Relaxed point defects in Mo3Hf13N16 (Cmmm)

Each is one defect in a periodic cell, named by the atoms that it adds and removes. Nearby atoms may have rearranged, and its site needn't be the most stable one. Unless it was free, the lattice is the bulk crystal's, which may come from another functional.

One N vacancy (Hf104Mo24N127), relaxed in r2SCAN:
255
Lattice="8.9178 0 0 4.4589 0 8.9057 2.2295 -41.0154 0" pbc="T T T"
Mo 2.229 -40.996 0
Mo 6.688 -40.996 0
Mo 4.459 -39.486 0
Mo 8.917 -39.487 0
Hf 2.229 -37.539 0
Hf 6.688 -37.538 0
N 4.459 -37.291 0
N 8.918 -37.291 0
N 2.229 -35.11 0
N 6.688 -35.11 0
Hf 4.459 -35.003 0
Hf 8.918 -35.004 0
Hf 2.229 -32.861 0
N 4.459 -32.913 0
Hf 6.689 -32.863 0
N 8.918 -32.914 0
N 2.229 -30.792 0
N 6.689 -30.794 0
Hf 4.46 -30.626 0
Hf 8.917 -30.624 0
N 4.462 -28.415 0
N 8.914 -28.414 0
Hf 4.46 -26.216 0
Hf 8.916 -26.226 0
N 2.229 -26.05 0
N 6.689 -26.045 0
Hf 2.223 -23.973 0
Hf 6.694 -23.968 0
N 4.458 -23.908 0
N 8.918 -23.902 0
Hf 4.459 -21.855 0
Hf 8.917 -21.843 0
N 2.229 -21.733 0
N 6.688 -21.73 0
N 4.455 -19.357 0
N 8.921 -19.356 0
Hf 6.69 -19.267 0
Hf 2.227 -19.239 0
N 2.232 -17.167 0
Hf 4.55 -17.13 0
N 6.687 -17.122 0
Hf 8.826 -17.143 0
Hf 2.228 -15.191 0
N 4.439 -15.004 0
N 8.942 -15.02 0
Hf 6.694 -14.906 0
N 6.709 -12.567 0
Hf 6.692 -10.438 0
N 4.443 -10.188 0
N 8.938 -10.171 0
Hf 2.23 -10.022 0
N 2.234 -8.058 0
Hf 4.588 -8.094 0
N 6.687 -8.052 0
Hf 8.786 -8.083 0
Hf 2.228 -5.945 0
N 4.458 -5.857 0
Hf 6.689 -5.881 0
N 8.918 -5.864 0
N 2.229 -3.688 0
N 6.688 -3.674 0
Hf 4.452 -3.433 0
Hf 8.924 -3.441 0
Mo 2.228 -1.493 0
Mo 6.689 -1.493 0
Mo 4.458 -40.997 2.227
Mo 8.918 -40.997 2.227
Mo 6.688 -39.49 2.226
Mo 11.147 -39.491 2.227
Hf 4.459 -37.519 2.227
Hf 8.917 -37.519 2.227
N 6.688 -37.291 2.227
N 11.147 -37.292 2.227
N 4.459 -35.292 2.226
N 8.917 -35.292 2.226
Hf 6.688 -35.001 2.228
Hf 11.147 -35.003 2.226
N 6.688 -32.918 2.227
N 11.147 -32.923 2.226
Hf 6.688 -30.613 2.226
Hf 11.147 -30.593 2.225
N 4.459 -30.529 2.227
N 8.918 -30.529 2.227
Hf 4.471 -28.42 2.204
N 6.688 -28.424 2.222
Hf 8.906 -28.42 2.209
N 11.147 -28.423 2.22
N 4.459 -26.307 2.226
N 8.917 -26.307 2.226
Hf 6.688 -26.218 2.225
Hf 11.147 -26.24 2.223
N 6.69 -23.927 2.228
N 11.145 -23.922 2.227
Hf 6.69 -21.827 2.232
Hf 11.144 -21.826 2.228
N 4.458 -21.516 2.228
N 8.918 -21.508 2.228
N 2.226 -19.542 2.228
N 6.69 -19.547 2.231
Hf 4.458 -19.273 2.221
Hf 8.917 -19.257 2.238
N 4.461 -17.155 2.221
N 8.916 -17.121 2.223
Hf 8.952 -14.912 2.213
Hf 4.431 -14.769 2.2
N 2.225 -14.714 2.19
N 6.688 -14.734 2.218
N 4.381 -12.604 2.181
Hf 6.803 -12.619 2.197
N 8.959 -12.587 2.192
N 2.227 -10.514 2.18
Hf 4.431 -10.485 2.203
N 6.686 -10.495 2.221
Hf 8.953 -10.342 2.214
N 8.91 -8.076 2.223
N 4.467 -8.034 2.219
Hf 4.458 -5.955 2.223
Hf 8.918 -5.978 2.237
N 2.225 -5.695 2.226
N 6.691 -5.683 2.231
N 4.458 -3.682 2.227
N 8.918 -3.69 2.228
Hf 2.227 -3.452 2.229
Hf 6.69 -3.447 2.234
Mo 4.458 -1.486 2.227
Mo 8.918 -1.488 2.227
Hf 2.179 -12.615 2.551
Hf 11.147 -32.857 4.445
Hf 11.147 -23.982 4.444
Hf 4.457 -17.102 4.393
N 4.458 -15.005 4.444
Hf 6.688 -14.976 4.39
N 6.678 -12.585 4.38
Hf 6.688 -10.273 4.385
N 4.459 -10.193 4.442
Hf 4.457 -8.117 4.394
Mo 6.688 -40.997 4.453
Mo 11.147 -40.997 4.453
Mo 4.459 -39.487 4.453
Mo 8.918 -39.487 4.453
Hf 6.688 -37.54 4.453
Hf 11.147 -37.54 4.453
N 4.459 -37.291 4.453
N 8.918 -37.291 4.453
N 6.688 -35.109 4.453
N 11.147 -35.109 4.453
Hf 4.459 -34.999 4.453
Hf 8.918 -34.999 4.453
N 4.459 -32.917 4.453
Hf 6.688 -32.857 4.461
N 8.918 -32.917 4.453
N 6.688 -30.788 4.454
N 11.147 -30.788 4.452
Hf 4.459 -30.601 4.452
Hf 8.918 -30.601 4.454
N 4.459 -28.413 4.453
N 8.918 -28.413 4.453
Hf 4.459 -26.266 4.452
Hf 8.918 -26.266 4.453
N 6.688 -26.053 4.454
N 11.147 -26.053 4.452
Hf 6.688 -23.982 4.462
N 4.458 -23.893 4.453
N 8.917 -23.893 4.453
Hf 4.458 -21.861 4.452
Hf 8.917 -21.861 4.454
N 6.688 -21.731 4.454
N 11.147 -21.731 4.452
N 4.458 -19.334 4.452
N 8.917 -19.334 4.454
Hf 6.688 -19.215 4.453
Hf 11.146 -19.215 4.453
N 6.688 -17.123 4.451
Hf 8.916 -17.102 4.512
N 11.146 -17.123 4.455
N 8.917 -15.005 4.462
Hf 11.147 -14.976 4.516
N 11.137 -12.585 4.526
Hf 11.147 -10.273 4.52
N 8.918 -10.193 4.464
N 6.688 -8.098 4.453
Hf 8.916 -8.117 4.511
N 11.147 -8.098 4.453
Hf 6.687 -5.958 4.452
Hf 11.146 -5.958 4.454
N 4.458 -5.872 4.451
N 8.917 -5.872 4.455
N 6.688 -3.692 4.454
N 11.147 -3.692 4.451
Hf 4.458 -3.439 4.454
Hf 8.917 -3.439 4.452
Mo 6.688 -1.493 4.454
Mo 11.147 -1.493 4.452
Hf 6.638 -12.615 6.355
Mo 8.917 -40.997 6.679
Mo 13.377 -40.997 6.679
Mo 6.688 -39.491 6.679
Mo 11.147 -39.49 6.679
Hf 8.918 -37.519 6.679
Hf 13.376 -37.519 6.679
N 6.688 -37.292 6.679
N 11.147 -37.291 6.679
N 8.918 -35.292 6.68
N 13.376 -35.292 6.68
Hf 6.688 -35.003 6.68
Hf 11.147 -35.001 6.678
N 6.688 -32.923 6.68
N 11.147 -32.918 6.679
Hf 6.688 -30.593 6.681
Hf 11.147 -30.613 6.679
N 8.918 -30.529 6.679
N 13.377 -30.529 6.679
N 6.688 -28.423 6.685
Hf 8.93 -28.42 6.701
N 11.147 -28.424 6.684
Hf 13.365 -28.42 6.696
N 8.918 -26.307 6.68
N 13.376 -26.307 6.679
Hf 6.688 -26.24 6.683
Hf 11.147 -26.218 6.681
N 6.687 -23.922 6.679
N 11.148 -23.927 6.678
Hf 6.686 -21.826 6.678
Hf 11.149 -21.827 6.674
N 8.917 -21.516 6.678
N 13.377 -21.508 6.678
N 6.685 -19.542 6.678
N 11.149 -19.547 6.675
Hf 4.459 -19.257 6.668
Hf 8.917 -19.273 6.685
N 8.92 -17.155 6.685
N 4.457 -17.121 6.683
Hf 4.493 -14.912 6.693
Hf 8.89 -14.769 6.706
N 6.684 -14.714 6.716
N 11.147 -14.734 6.688
N 4.5 -12.587 6.714
N 8.84 -12.604 6.725
Hf 11.262 -12.619 6.708
N 6.686 -10.514 6.726
Hf 8.89 -10.485 6.703
N 11.145 -10.495 6.685
Hf 4.494 -10.342 6.691
N 4.451 -8.076 6.683
N 8.925 -8.034 6.687
Hf 4.459 -5.978 6.668
Hf 8.917 -5.955 6.683
N 6.684 -5.695 6.68
N 11.15 -5.683 6.675
N 4.459 -3.69 6.678
N 8.917 -3.682 6.679
Hf 6.686 -3.452 6.677
Hf 11.149 -3.447 6.672
Mo 4.459 -1.488 6.679
Mo 8.917 -1.486 6.678
